Relaxed structures from a DFT study of these cases:
- an N dangling bond (backed by two Si) with added H near the interface of nitrided SiO2 on Si0.75Ge0.25(110) strained to Si
- an N dangling bond (backed by two Si) near the interface of nitrided SiO2 on Si0.75Ge0.25(110) strained to Si

They can include metastable forms and reference structures, such as a clean host or a free molecule. Learned potentials proposed many of the starting structures, and made any amorphous part.

A periodic cell (Ge24H5N8O68Si131, net moment 1 μB), relaxed in r2SCAN:
236
Lattice="10.8886 0 0 0 11.5491 0 -0.7137 -0.4219 31.6983" pbc="T T T"
Si 1.321 7.795 0.506
Si 2.521 5.68 0.668
Si 6.734 7.42 0.843
Si 7.836 1.789 0.856
Si 8.011 5.412 0.906
Si 2.785 9.562 0.877
Si 6.594 11.342 0.915
Si 1.215 11.372 0.923
Si 7.965 9.412 0.992
Si 2.39 1.892 1.06
Si 1.115 3.841 1.076
Si 6.522 3.674 1.164
Ge 10.808 7.606 2.601
Si 9.342 1.787 2.738
Si 3.783 5.709 2.727
Si 9.345 5.69 2.799
Ge 5.327 7.512 2.804
Si 10.723 11.414 2.847
Si 3.806 1.707 2.927
Si 10.623 3.762 2.914
Si 3.986 9.494 2.854
Si 9.351 9.506 2.864
Si 5.272 11.422 2.87
Ge 5.093 3.717 2.995
Si 7.957 1.805 4.692
Si 2.51 5.674 4.718
Si 1.141 7.562 4.729
Si 1.161 3.754 4.779
Si 6.629 3.751 4.828
Si 8 5.678 4.758
Si 6.609 7.544 4.82
Ge 2.541 9.486 4.779
Ge 7.987 9.489 4.827
Si 1.098 11.396 4.822
Si 6.608 11.448 4.796
Ge 2.472 1.769 4.871
Ge 9.294 1.782 6.694
Ge 10.708 3.757 6.749
Si 3.89 5.654 6.659
Si 9.329 5.696 6.699
Si 5.244 7.574 6.735
Si 10.7 7.595 6.692
Si 10.665 11.382 6.746
Ge 3.916 1.806 6.824
Si 5.287 3.76 6.756
Si 3.901 9.497 6.756
Si 9.321 9.481 6.803
Si 5.286 11.399 6.76
Ge 2.522 5.663 8.644
Si 7.949 1.793 8.689
Si 1.156 3.71 8.725
Si 6.601 3.713 8.691
Ge 7.965 5.666 8.669
Si 1.135 7.608 8.653
Si 6.571 7.603 8.692
Si 2.54 9.481 8.681
Si 7.967 9.496 8.726
Ge 1.149 11.421 8.703
Si 6.615 11.414 8.707
Si 2.521 1.819 8.764
Si 9.302 1.791 10.626
Si -0.189 3.682 10.646
Ge 5.227 3.732 10.644
Si 3.879 5.691 10.607
Si -0.171 7.625 10.633
Si 5.234 7.591 10.633
Si 3.842 9.47 10.643
Si -0.224 -0.124 10.667
Ge 5.225 -0.134 10.68
Si 3.831 1.802 10.705
Ge 9.364 5.661 10.667
Si 9.319 9.506 10.66
Ge 2.48 5.673 12.539
Si 1.159 -0.13 12.582
Si 7.938 1.791 12.553
Si 1.14 3.689 12.582
Si 6.587 3.691 12.6
Ge 7.93 5.663 12.644
Si 1.111 7.63 12.605
Si 6.545 7.6 12.585
Si 2.521 9.511 12.596
Si 6.575 -0.097 12.673
Si 2.516 1.78 12.661
Ge 7.961 9.51 12.652
Ge 9.275 1.8 14.523
Si -0.244 3.743 14.474
Si 5.217 3.667 14.498
Ge 3.913 5.657 14.508
Si 5.247 7.645 14.53
Si 3.884 9.556 14.53
Ge -0.181 -0.154 14.562
Si 3.849 1.763 14.633
Si 9.328 5.667 14.581
Si -0.231 7.599 14.552
Si 9.299 9.494 14.649
Si 5.277 -0.119 14.664
Si 1.089 3.729 16.369
Si 6.515 3.69 16.421
Si 2.477 5.603 16.392
Ge 1.249 7.625 16.436
Si 6.652 7.665 16.42
Si 2.41 1.818 16.538
Ge 7.89 5.641 16.514
Si 2.573 9.594 16.473
Si 1.095 -0.132 16.58
Ge 7.913 1.788 16.551
Si 6.563 -0.195 16.704
Si 8.054 9.523 16.664
Si 3.904 5.647 18.197
Si 5.218 7.561 18.217
Si 5.192 3.72 18.329
Si -0.183 3.79 18.312
Si 9.395 5.711 18.341
Si -0.056 7.519 18.39
Si 3.722 1.789 18.485
Si 9.326 1.881 18.464
Si 3.798 9.381 18.47
Si -0.264 -0.06 18.552
Si 5.059 -0.099 18.602
Si 9.445 9.406 18.647
O 0.939 3.992 19.528
O 6.31 4.01 19.551
O 2.73 8.889 19.647
H 8.474 1.938 19.687
O 3.176 5.864 19.664
O 5.99 7.437 19.671
O 0.701 0.239 19.856
O 9.013 5.953 19.96
N 0.612 7.092 19.997
O 5.594 0.406 20.145
O 8.605 9.108 20.052
N 3.131 1.436 20.16
Si 1.823 8.071 20.733
Si 1.626 1.069 20.879
Si 10.244 6.363 20.978
Si 4.586 1.307 21.096
Si 1.027 3.936 21.149
Si 5.977 4.059 21.143
Si 3.421 5.701 21.257
Si 5.899 7.162 21.253
O 4.941 2.859 21.384
O 0.856 2.366 21.515
N 5.168 5.576 21.555
Si 8.516 8.503 21.56
O 1.078 9.263 21.554
O 2.492 4.438 21.679
N -0.247 4.902 21.829
O 7.386 7.368 21.791
N 2.781 7.177 21.918
O 7.312 3.597 21.963
O 9.806 7.594 21.957
O 5.087 8.348 22.024
O 1.939 0.144 22.162
O 8.263 9.778 22.513
O 4.625 0.688 22.591
O 8.192 0.926 22.622
Si 1.646 10.221 22.71
Si 3.775 8.164 22.957
Si 7.773 2.462 23.053
O 3.022 9.561 23.264
Si 10.01 4.514 23.393
Si 7.991 11.057 23.441
O 9.156 3.126 23.614
O 9.016 5.684 23.91
O 0.549 10.339 23.86
Si 5.462 0.82 23.969
O 6.44 2.16 24.002
O 6.478 11.096 24.055
O 0.502 4.453 24.272
O 4.253 7.612 24.41
O 8.993 10.916 24.704
O 6.79 6.92 24.765
Si -0.373 10.618 25.133
O 4.353 0.78 25.18
Si 8.176 6.186 25.201
O 0.839 6.855 25.532
Si 5.337 7.041 25.463
Si 0.97 5.221 25.602
O 0.092 0.403 25.932
O 4.837 5.576 25.877
H 1.045 0.506 26.048
O 9.084 7.282 25.967
O 2.418 4.654 26.082
H 7.845 5.056 26.08
O -0.214 9.311 26.079
Si -0.307 7.724 26.349
Si 4.042 0.1 26.616
O 4.601 10.152 26.605
O -0.234 4.863 26.65
Si 3.88 4.735 26.833
O 5.48 7.829 26.888
O 2.455 -0.016 27.102
O 4.747 3.366 27.064
Si 5.476 9.26 27.62
O -0.314 2.55 27.747
O 7.004 9.832 27.701
O 8.913 0.291 27.771
O 4.855 0.882 27.769
O -0.087 7.442 27.931
Si -0.141 4.136 28.056
Si 4.983 2.385 28.337
O 3.655 5.395 28.299
Si 10.047 1.223 28.433
Si 8.097 10.639 28.548
Si 1.765 11.011 28.523
O 1.363 9.449 28.612
O 1.26 4.475 28.732
O 0.465 0.388 28.899
O 9.556 4.527 29.081
O 4.786 9.281 29.106
O 6.403 2.355 29.17
Si 0.79 8.008 29.162
O 9.236 9.678 29.16
O 3.761 2.774 29.295
Si 2.423 5.421 29.359
O 1.995 6.972 29.453
O 2.953 -0.381 29.618
O 7.343 -0.1 29.735
O 8.957 2.038 29.717
Si 7.344 1.457 30.178
Si 3.977 10.072 30.29
Si 9.244 3.672 30.406
N -0.083 8.058 30.649
Si 9.653 9.333 30.703
H 2.851 1.062 30.766
Si 3.479 3.199 30.837
N 2.717 4.758 30.91
O 8.054 4.391 31.185
O 3.086 9.107 31.231
O 4.959 10.942 31.222
O -0.388 3.319 31.297
H 5.132 7.055 31.344
N 2.632 1.843 31.378
O 8.282 8.906 31.404
O -0.593 10.68 31.369
O 4.938 3.391 31.48

A periodic cell (Ge24H5N8O68Si131, net moment 1 μB), relaxed in r2SCAN:
236
Lattice="10.8886 0 0 0 11.5491 0 -0.7137 -0.4219 31.6983" pbc="T T T"
Si 1.328 7.772 0.522
Si 2.519 5.644 0.685
Si 7.762 1.769 0.863
Si 7.961 5.502 0.921
Si 6.694 7.486 0.89
Si 2.798 9.538 0.879
Si 6.556 11.33 0.943
Si 7.971 9.446 1.013
Si 1.229 11.349 0.968
Si 2.341 1.881 1.079
Si 6.508 3.694 1.135
Si 1.07 3.853 1.089
Ge 10.793 7.602 2.615
Si 9.314 1.778 2.716
Si 3.782 5.723 2.737
Si 9.314 5.693 2.822
Ge 5.308 7.538 2.847
Si 3.783 1.74 2.932
Si 10.592 3.754 2.936
Si 3.954 9.498 2.877
Si 9.349 9.507 2.882
Si 5.221 11.426 2.874
Si 10.71 11.412 2.866
Ge 5.097 3.739 2.988
Si 7.946 1.809 4.679
Si 2.5 5.674 4.723
Si 1.128 7.559 4.732
Si 1.142 3.758 4.795
Si 6.62 3.755 4.83
Si 7.983 5.685 4.782
Si 6.598 7.553 4.846
Ge 2.517 9.488 4.793
Ge 7.971 9.5 4.834
Si 1.092 11.405 4.834
Si 6.588 11.459 4.784
Ge 2.465 1.782 4.884
Ge 9.285 1.788 6.685
Si 3.887 5.659 6.658
Si 9.322 5.7 6.712
Si 10.686 7.6 6.693
Ge 3.913 1.814 6.83
Si 5.281 3.766 6.757
Ge 10.698 3.764 6.762
Si 5.233 7.582 6.75
Si 3.896 9.507 6.763
Si 9.316 9.493 6.806
Si 5.279 11.406 6.758
Si 10.659 11.393 6.756
Ge 2.521 5.672 8.643
Si 1.136 7.622 8.647
Si 7.944 1.797 8.682
Si 1.157 3.718 8.727
Si 6.599 3.719 8.686
Ge 7.955 5.677 8.674
Si 6.565 7.619 8.7
Si 2.542 9.494 8.686
Si 7.966 9.505 8.728
Ge 1.149 11.431 8.708
Si 6.609 11.418 8.701
Si 2.522 1.827 8.768
Si 9.306 1.796 10.617
Si -0.188 3.689 10.644
Ge 5.229 3.74 10.64
Si 3.885 5.701 10.605
Si -0.167 7.636 10.626
Si 5.235 7.602 10.64
Si 3.845 9.479 10.642
Si -0.221 -0.117 10.667
Ge 5.229 -0.127 10.673
Si 3.837 1.808 10.701
Ge 9.371 5.673 10.662
Si 9.323 9.514 10.654
Si 7.944 1.798 12.543
Ge 2.489 5.681 12.534
Si 1.168 -0.123 12.579
Si 1.149 3.696 12.575
Si 6.595 3.699 12.59
Ge 7.936 5.672 12.636
Si 1.12 7.638 12.595
Si 6.55 7.607 12.585
Si 2.531 9.517 12.599
Ge 7.966 9.517 12.646
Si 6.581 -0.088 12.663
Si 2.525 1.786 12.656
Ge 9.288 1.808 14.51
Si 5.232 3.673 14.487
Si -0.235 3.752 14.462
Ge 3.928 5.663 14.499
Si -0.222 7.608 14.538
Si 5.258 7.653 14.532
Si 3.895 9.563 14.534
Ge -0.173 -0.149 14.554
Si 3.867 1.767 14.621
Si 9.339 5.677 14.567
Si 9.307 9.501 14.639
Si 5.293 -0.116 14.653
Si 1.107 3.735 16.35
Si 6.537 3.696 16.405
Si 2.493 5.608 16.383
Ge 1.266 7.631 16.418
Si 6.662 7.671 16.426
Si 2.422 1.821 16.517
Ge 7.932 1.79 16.541
Ge 7.908 5.65 16.506
Si 2.585 9.6 16.476
Si 1.107 -0.128 16.569
Si 6.583 -0.195 16.683
Si 8.07 9.524 16.655
Si 3.918 5.656 18.188
Si 5.227 7.574 18.221
Si 5.205 3.727 18.303
Si -0.157 3.788 18.293
Si 9.426 5.713 18.325
Si 3.746 1.789 18.446
Si -0.024 7.524 18.378
Si -0.244 -0.06 18.539
Si 9.347 1.884 18.455
Si 3.804 9.394 18.474
Si 5.086 -0.097 18.559
Si 9.47 9.405 18.625
O 0.977 3.983 19.507
O 6.322 4.009 19.531
H 8.501 1.949 19.681
O 3.198 5.875 19.663
O 5.991 7.454 19.683
O 2.752 8.932 19.691
O 0.726 0.216 19.852
O 9.047 5.949 19.95
N 0.645 7.106 19.996
O 8.645 9.095 20.044
O 5.638 0.415 20.097
N 3.164 1.43 20.128
Si 1.665 1.06 20.848
Si 1.849 8.078 20.751
Si 4.625 1.299 21.049
Si 10.285 6.345 20.96
Si 1.067 3.92 21.125
Si 5.995 4.055 21.119
Si 3.449 5.699 21.25
Si 5.932 7.15 21.259
O 4.974 2.845 21.38
O 0.897 2.352 21.497
N 5.194 5.566 21.549
Si 8.569 8.47 21.538
O 1.101 9.244 21.629
O 2.524 4.43 21.668
N -0.212 4.879 21.804
O 7.426 7.356 21.779
O 7.342 3.604 21.931
N 2.815 7.174 21.925
O 9.848 7.561 21.959
O 1.995 0.143 22.139
O 5.143 8.318 22.078
O 4.677 0.643 22.531
O 8.214 0.916 22.51
O 8.379 9.745 22.518
Si 1.742 10.231 22.716
Si 7.801 2.445 22.985
Si 3.814 8.136 22.979
Si 10.024 4.48 23.35
O 3.105 9.564 23.269
Si 8.05 11.066 23.349
O 9.192 3.074 23.565
Si 5.52 0.769 23.898
O 6.486 2.115 23.949
O 9.004 5.63 23.856
O 0.729 10.425 23.959
O 6.557 11.06 23.989
O 0.489 4.425 24.262
O 4.238 7.58 24.449
O 9.097 11.04 24.611
O 6.75 6.809 24.698
O 4.419 0.674 25.105
Si 8.143 6.102 25.142
Si -0.365 10.53 25.082
Si 5.337 6.968 25.468
Si 0.929 5.166 25.617
O 0.775 6.803 25.573
O 4.815 5.517 25.896
O 9.014 7.232 25.909
H 7.844 4.965 26.021
O -0.289 9.255 26.04
O 0.211 0.308 26.052
O 2.391 4.625 26.05
H 1.22 0.202 26.172
Si -0.397 7.652 26.356
Si 4.129 -0.036 26.522
O 4.779 10.062 26.574
O -0.245 4.755 26.666
Si 3.833 4.68 26.829
O 2.515 -0.309 26.905
O 5.581 7.735 26.89
O 4.64 3.28 27.033
O 9 0.131 27.54
Si -0.447 0.817 27.587
Si 5.592 9.16 27.638
O 4.753 0.816 27.72
O -0.407 2.391 27.665
O 7.103 9.742 27.759
O -0.252 7.431 27.944
Si -0.175 3.964 28.053
Si 4.856 2.311 28.319
O 3.596 5.319 28.3
Si 1.911 10.745 28.404
O 1.479 9.208 28.543
Si 8.178 10.654 28.534
O 0.626 0.165 28.591
O 1.28 4.189 28.676
O 9.603 4.531 29.064
O 4.855 9.16 29.101
O 6.218 2.309 29.181
Si 0.711 7.88 29.162
O 9.321 9.723 29.183
O 3.63 2.692 29.277
Si 2.343 5.23 29.34
O 1.807 6.742 29.422
O 3.045 11.027 29.502
O 7.436 0.014 29.625
O 8.63 2.365 29.946
Si 7.266 1.535 30.191
Si 4.042 9.966 30.276
Si 9.144 3.817 30.45
N -0.098 8.04 30.67
Si 9.672 9.351 30.731
H 2.771 0.957 30.768
Si 3.427 3.101 30.839
N 2.65 4.651 30.914
O 8.083 4.767 31.201
O 3.098 9.055 31.22
O 5 10.868 31.192
N 2.605 1.738 31.391
O -0.476 3.487 31.361
H 5.096 7.107 31.387
O 8.274 8.96 31.406
O -0.55 10.676 31.396
O 4.885 3.334 31.466

A periodic cell (Ge24H5N8O68Si131, charge -1), relaxed in r2SCAN:
236
Lattice="10.8886 0 0 0 11.5491 0 -0.7137 -0.4219 31.6983" pbc="T T T"
Si 1.347 7.786 0.478
Si 2.504 5.65 0.631
Si 7.747 1.794 0.865
Si 7.951 5.516 0.916
Si 6.679 7.499 0.893
Si 2.804 9.556 0.869
Si 6.544 11.358 0.913
Si 7.952 9.461 1.002
Si 1.225 11.357 0.978
Si 2.331 1.894 1.074
Si 6.486 3.712 1.13
Si 1.061 3.865 1.099
Ge 10.788 7.616 2.591
Si 9.3 1.797 2.712
Si 3.76 5.73 2.713
Si 9.304 5.707 2.823
Si 3.781 1.748 2.928
Si 10.585 3.769 2.95
Ge 5.295 7.539 2.852
Si 3.948 9.506 2.884
Si 9.333 9.519 2.884
Si 5.223 11.432 2.869
Si 10.7 11.427 2.878
Ge 5.085 3.755 2.993
Si 7.939 1.815 4.677
Si 2.488 5.684 4.705
Si 1.118 7.575 4.708
Si 1.135 3.764 4.799
Si 6.611 3.76 4.826
Si 7.974 5.689 4.78
Si 6.591 7.559 4.846
Ge 2.508 9.5 4.791
Ge 7.961 9.507 4.836
Si 1.081 11.415 4.843
Si 6.58 11.463 4.783
Ge 2.459 1.789 4.878
Ge 9.273 1.793 6.684
Si 3.874 5.663 6.65
Si 9.315 5.699 6.711
Si 10.676 7.603 6.685
Ge 3.9 1.817 6.828
Si 5.274 3.768 6.753
Ge 10.693 3.764 6.764
Si 5.225 7.586 6.752
Si 3.887 9.513 6.758
Si 9.306 9.498 6.803
Si 5.271 11.414 6.755
Si 10.651 11.4 6.762
Ge 2.518 5.666 8.636
Si 1.133 7.612 8.638
Si 7.938 1.801 8.68
Si 1.15 3.716 8.729
Si 6.589 3.72 8.684
Ge 7.95 5.675 8.67
Si 6.559 7.612 8.702
Si 2.533 9.491 8.685
Si 7.956 9.505 8.73
Ge 1.142 11.432 8.711
Si 6.604 11.423 8.699
Si 2.515 1.827 8.77
Si 9.299 1.796 10.617
Si -0.192 3.689 10.647
Ge 5.226 3.738 10.641
Si 3.876 5.694 10.6
Si -0.174 7.634 10.617
Si 5.229 7.597 10.641
Si 3.839 9.475 10.646
Si -0.226 -0.118 10.672
Ge 5.221 -0.128 10.674
Si 3.83 1.808 10.704
Ge 9.36 5.668 10.655
Si 9.315 9.512 10.658
Si 7.939 1.794 12.543
Ge 2.485 5.672 12.535
Si 1.163 -0.127 12.58
Si 1.14 3.691 12.579
Si 6.59 3.694 12.591
Ge 7.933 5.666 12.636
Si 1.118 7.631 12.589
Si 6.544 7.6 12.59
Si 2.525 9.513 12.597
Ge 7.961 9.509 12.644
Si 6.578 -0.096 12.659
Si 2.521 1.783 12.659
Ge 9.279 1.799 14.513
Si -0.242 3.744 14.468
Si 5.23 3.666 14.492
Ge 3.923 5.653 14.504
Si -0.22 7.594 14.539
Si 5.256 7.641 14.542
Si 3.894 9.554 14.53
Ge -0.179 -0.153 14.552
Si 5.287 -0.12 14.647
Si 3.859 1.762 14.624
Si 9.333 5.668 14.57
Si 9.31 9.488 14.63
Si 1.097 3.724 16.358
Si 6.535 3.689 16.409
Si 2.492 5.594 16.387
Ge 1.268 7.619 16.416
Si 6.66 7.657 16.436
Si 2.419 1.815 16.52
Ge 7.928 1.781 16.544
Ge 7.912 5.638 16.508
Si 2.579 9.593 16.467
Si 1.101 -0.134 16.564
Si 8.074 9.51 16.642
Si 6.583 -0.207 16.673
Si 3.915 5.636 18.201
Si 5.211 7.561 18.233
Si 5.214 3.717 18.314
Si -0.157 3.771 18.313
Si 9.437 5.703 18.321
Si -0.01 7.511 18.388
Si -0.248 -0.077 18.546
Si 3.747 1.785 18.451
Si 9.344 1.867 18.46
Si 3.792 9.378 18.475
Si 5.073 -0.11 18.555
Si 9.472 9.383 18.619
O 0.977 3.948 19.508
O 6.338 4.008 19.519
H 8.479 1.929 19.67
O 3.195 5.838 19.663
O 5.936 7.458 19.7
O 2.739 8.896 19.662
O 0.744 0.201 19.826
O 9.038 5.961 19.92
N 0.651 7.091 19.986
O 8.609 9.054 19.986
O 5.643 0.406 20.066
N 3.173 1.408 20.106
Si 1.855 8.058 20.772
Si 1.681 1.028 20.851
Si 4.633 1.281 21.049
Si 10.272 6.336 20.959
Si 1.042 3.897 21.146
Si 6.012 4.031 21.123
O 4.957 2.84 21.32
Si 3.442 5.665 21.265
Si 5.906 7.134 21.286
O 0.897 2.314 21.48
N 5.193 5.536 21.541
Si 8.535 8.471 21.515
O 1.119 9.231 21.622
O 2.514 4.395 21.655
O 7.419 7.327 21.736
N -0.248 4.861 21.768
O 7.349 3.536 21.903
N 2.821 7.144 21.922
O 9.836 7.584 21.91
O 2.074 0.081 22.084
O 5.121 8.286 22.117
O 8.281 9.773 22.409
O 4.713 0.636 22.517
O 8.278 0.898 22.609
Si 1.725 10.214 22.752
Si 7.829 2.431 23.028
Si 3.799 8.086 23.044
O 3.066 9.502 23.322
Si 10.028 4.531 23.384
Si 8.064 11.014 23.407
O 9.183 3.124 23.587
O 8.975 5.684 23.803
Si 5.526 0.772 23.917
O 6.481 2.124 23.945
O 0.657 10.507 23.884
O 6.55 11.06 24.001
O 0.513 4.515 24.187
O 4.261 7.496 24.48
O 9.066 10.775 24.64
O 6.829 6.987 24.693
O 4.403 0.712 25.09
Si 8.216 6.232 25.134
Si -0.303 10.573 25.162
Si 5.432 7.004 25.505
O 0.849 6.663 25.623
Si 1.006 4.877 25.72
O 9.115 7.365 25.835
O 2.677 5.019 25.913
O 0.034 0.377 25.999
H 7.864 5.122 26.02
O 5.152 5.518 26.022
O -0.05 9.234 26.025
H 1.177 3.413 26.145
Si -0.246 7.614 26.309
Si 4.118 -0.025 26.507
O 4.915 10.142 26.493
O -0.443 4.906 26.665
Si 3.967 4.779 26.817
O 5.579 7.8 26.924
O 2.59 11.144 26.931
O 4.672 3.314 27.05
Si -0.449 0.86 27.464
O 8.95 0.214 27.626
Si 5.605 9.238 27.627
O 4.753 0.833 27.712
O -0.511 2.431 27.735
O 7.117 9.762 27.844
O -0.224 7.462 27.943
Si -0.228 4.012 27.967
Si 4.838 2.322 28.304
O 3.664 5.334 28.336
Si 1.877 10.802 28.361
O 0.597 0.211 28.538
O 1.249 4.301 28.593
O 1.493 9.258 28.633
Si 8.195 10.703 28.57
O 9.63 4.574 29.107
Si 0.733 7.905 29.139
O 4.8 9.276 29.069
O 6.173 2.302 29.228
O 9.325 9.746 29.218
O 3.608 2.69 29.273
Si 2.343 5.271 29.275
O 1.852 6.794 29.469
O 2.954 11.114 29.556
O 7.439 0.002 29.726
O 8.588 2.404 29.988
Si 7.252 1.544 30.19
Si 3.991 10.061 30.247
Si 9.145 3.846 30.442
H 2.672 0.994 30.721
N -0.091 8.044 30.679
Si 9.676 9.347 30.735
Si 3.395 3.115 30.811
N 2.605 4.655 30.877
O 8.095 4.806 31.228
O 4.968 10.934 31.196
O 3.129 9.112 31.256
N 2.596 1.747 31.4
O -0.524 3.475 31.417
H 5.057 7.114 31.409
O 8.297 8.924 31.449
O 4.831 3.372 31.498
O -0.581 10.667 31.457

A periodic cell (Ge24H5N8O68Si131, charge -1), relaxed in r2SCAN:
236
Lattice="10.8886 0 0 0 11.5491 0 -0.7137 -0.4219 31.6983" pbc="T T T"
Si 1.354 7.798 0.494
Si 2.538 5.665 0.673
Si 7.758 1.779 0.873
Si 7.956 5.519 0.926
Si 6.687 7.5 0.906
Si 2.809 9.559 0.886
Si 6.547 11.346 0.919
Si 7.964 9.458 1.02
Si 1.231 11.367 0.977
Si 2.331 1.905 1.067
Si 1.078 3.89 1.102
Si 6.512 3.703 1.156
Ge 10.798 7.619 2.6
Si 9.313 1.792 2.716
Si 3.787 5.739 2.741
Si 9.318 5.708 2.825
Si 3.783 1.757 2.926
Si 10.595 3.768 2.946
Ge 5.309 7.554 2.866
Si 3.956 9.516 2.897
Si 9.346 9.522 2.898
Si 5.229 11.44 2.874
Si 10.717 11.428 2.885
Ge 5.099 3.755 3.006
Si 7.954 1.818 4.683
Si 2.499 5.687 4.718
Si 1.131 7.578 4.715
Si 1.146 3.766 4.798
Si 6.625 3.761 4.835
Si 7.986 5.692 4.782
Ge 2.518 9.504 4.802
Ge 7.974 9.515 4.847
Si 6.59 11.47 4.787
Ge 2.471 1.793 4.883
Si 6.608 7.566 4.855
Si 1.094 11.418 4.851
Ge 9.287 1.796 6.689
Si 3.888 5.666 6.658
Si 9.327 5.702 6.712
Si 10.687 7.607 6.688
Ge 3.913 1.822 6.832
Si 5.288 3.772 6.76
Ge 10.706 3.768 6.765
Si 5.239 7.59 6.758
Si 3.901 9.516 6.763
Si 9.32 9.504 6.811
Si 5.284 11.418 6.759
Si 10.664 11.405 6.768
Ge 2.53 5.67 8.641
Si 1.146 7.616 8.638
Ge 1.157 -0.113 8.714
Si 7.951 1.805 8.683
Si 1.163 3.719 8.729
Si 6.603 3.724 8.689
Ge 7.964 5.678 8.671
Si 6.574 7.615 8.705
Si 2.546 9.494 8.686
Si 7.969 9.509 8.736
Si 6.617 11.427 8.702
Si 2.529 1.831 8.773
Si 9.313 1.8 10.617
Si -0.178 3.692 10.646
Ge 5.24 3.742 10.644
Si 3.89 5.699 10.601
Si -0.162 7.637 10.615
Si 5.245 7.599 10.642
Si 3.854 9.478 10.641
Si -0.213 -0.114 10.673
Ge 5.235 -0.125 10.676
Si 3.845 1.812 10.707
Ge 9.374 5.671 10.655
Si 9.328 9.517 10.662
Si 7.954 1.798 12.543
Ge 2.499 5.677 12.534
Si 1.178 -0.124 12.577
Si 1.158 3.693 12.576
Si 6.604 3.697 12.592
Ge 7.948 5.668 12.636
Si 1.131 7.635 12.584
Si 6.561 7.603 12.589
Si 2.539 9.516 12.587
Ge 7.976 9.515 12.65
Si 6.593 -0.091 12.661
Si 2.536 1.785 12.661
Ge -0.16 -0.149 14.549
Ge 9.296 1.802 14.509
Si -0.221 3.744 14.465
Si 5.238 3.668 14.489
Ge 3.937 5.659 14.5
Si -0.207 7.599 14.532
Si 5.273 7.645 14.539
Si 3.91 9.557 14.513
Si 5.299 -0.116 14.649
Si 3.87 1.765 14.629
Si 9.355 5.667 14.565
Si 9.326 9.495 14.636
Si 1.116 3.73 16.356
Si 6.545 3.685 16.402
Si 2.505 5.604 16.382
Ge 1.276 7.626 16.407
Si 6.697 7.656 16.419
Si 2.594 9.599 16.442
Si 2.438 1.821 16.532
Ge 7.94 1.782 16.535
Ge 7.925 5.628 16.492
Si 1.117 -0.127 16.561
Si 6.593 -0.202 16.678
Si 8.093 9.519 16.652
Si 3.943 5.644 18.183
Si 5.261 7.559 18.215
Si 5.231 3.722 18.313
Si -0.149 3.775 18.304
Si 9.43 5.696 18.316
Si 9.352 1.871 18.45
Si -0.026 7.507 18.362
Si 3.839 9.37 18.421
Si -0.232 -0.066 18.542
Si 3.758 1.794 18.474
Si 5.085 -0.1 18.569
Si 9.486 9.396 18.641
O 0.982 3.957 19.502
O 6.353 4.036 19.515
O 3.217 5.828 19.644
O 2.785 8.809 19.56
H 8.485 1.934 19.66
O 5.969 7.475 19.693
O 0.766 0.256 19.801
O 9.04 5.944 19.921
N 0.654 7.051 19.939
O 8.631 9.081 20.013
O 5.647 0.407 20.084
N 3.188 1.431 20.133
Si 1.871 8.035 20.681
Si 1.687 1.05 20.866
Si 10.28 6.347 20.942
Si 4.651 1.296 21.073
Si 1.066 3.914 21.135
Si 6.035 4.063 21.121
Si 3.462 5.679 21.246
O 4.996 2.858 21.322
Si 5.914 7.181 21.285
O 1.127 9.261 21.41
O 0.908 2.343 21.492
N 5.209 5.57 21.539
Si 8.562 8.517 21.555
O 2.537 4.409 21.651
N -0.211 4.889 21.781
O 7.415 7.39 21.77
O 7.378 3.592 21.906
N 2.804 7.15 21.882
O 9.852 7.584 21.901
O 2.033 0.091 22.097
O 5.082 8.334 22.078
O 4.72 0.668 22.547
O 8.269 0.931 22.546
O 8.33 9.8 22.463
Si 1.578 10.195 22.653
Si 7.848 2.443 23
Si 3.743 8.145 22.986
O 2.922 9.499 23.27
Si 10.032 4.531 23.359
Si 8.159 11.073 23.454
O 9.213 3.132 23.567
O 0.294 10.37 23.551
O 9.007 5.695 23.827
Si 5.579 0.792 23.927
O 6.51 2.166 23.937
O 6.604 11.096 23.999
O 0.512 4.505 24.236
O 4.215 7.582 24.434
O 6.733 6.822 24.712
O 9.14 10.981 24.678
O 4.479 0.749 25.129
Si 8.073 5.987 25.133
Si -0.14 10.497 25.164
Si 5.318 7 25.475
Si 0.897 5.19 25.643
O 0.672 6.806 25.631
H 1.251 10.084 25.583
H 7.659 4.716 25.742
O 4.8 5.547 25.909
O 0.023 0.442 25.975
O 10.129 9.136 25.973
O 2.377 4.674 26.073
O 8.918 6.87 26.169
Si -0.558 7.622 26.402
Si 4.192 0.018 26.544
O 4.894 10.131 26.516
O -0.249 4.657 26.654
Si 3.819 4.708 26.84
O 5.531 7.766 26.901
O 2.669 -0.232 27.032
O 4.65 3.322 27.061
Si -0.456 0.797 27.441
O 8.921 0.219 27.642
Si 5.584 9.205 27.63
O 4.911 0.847 27.735
O -0.433 2.363 27.808
O 7.096 9.716 27.868
O -0.268 7.438 27.998
Si -0.189 3.918 28.066
Si 4.906 2.337 28.325
O 3.587 5.34 28.322
Si 1.89 10.799 28.359
O 0.552 0.112 28.544
O 1.533 9.221 28.554
Si 8.173 10.691 28.561
O 1.256 4.224 28.713
O 9.593 4.55 29.072
Si 0.735 7.923 29.144
O 4.777 9.237 29.074
O 6.25 2.384 29.237
O 9.302 9.742 29.231
O 3.668 2.691 29.293
Si 2.324 5.26 29.34
O 1.811 6.772 29.488
O 2.927 11.076 29.606
O 7.411 0.006 29.714
O 8.649 2.378 30.061
Si 7.281 1.545 30.199
Si 3.985 10.027 30.262
Si 9.143 3.86 30.455
H 2.693 0.99 30.728
N -0.066 8.082 30.692
Si 9.676 9.366 30.745
Si 3.429 3.112 30.832
N 2.657 4.666 30.922
O 8.075 4.81 31.216
O 4.971 10.9 31.203
O 3.136 9.07 31.277
N 2.602 1.754 31.396
O -0.482 3.593 31.404
H 5.07 7.117 31.419
O 4.864 3.351 31.519
O 8.312 8.917 31.472
O -0.589 10.69 31.467
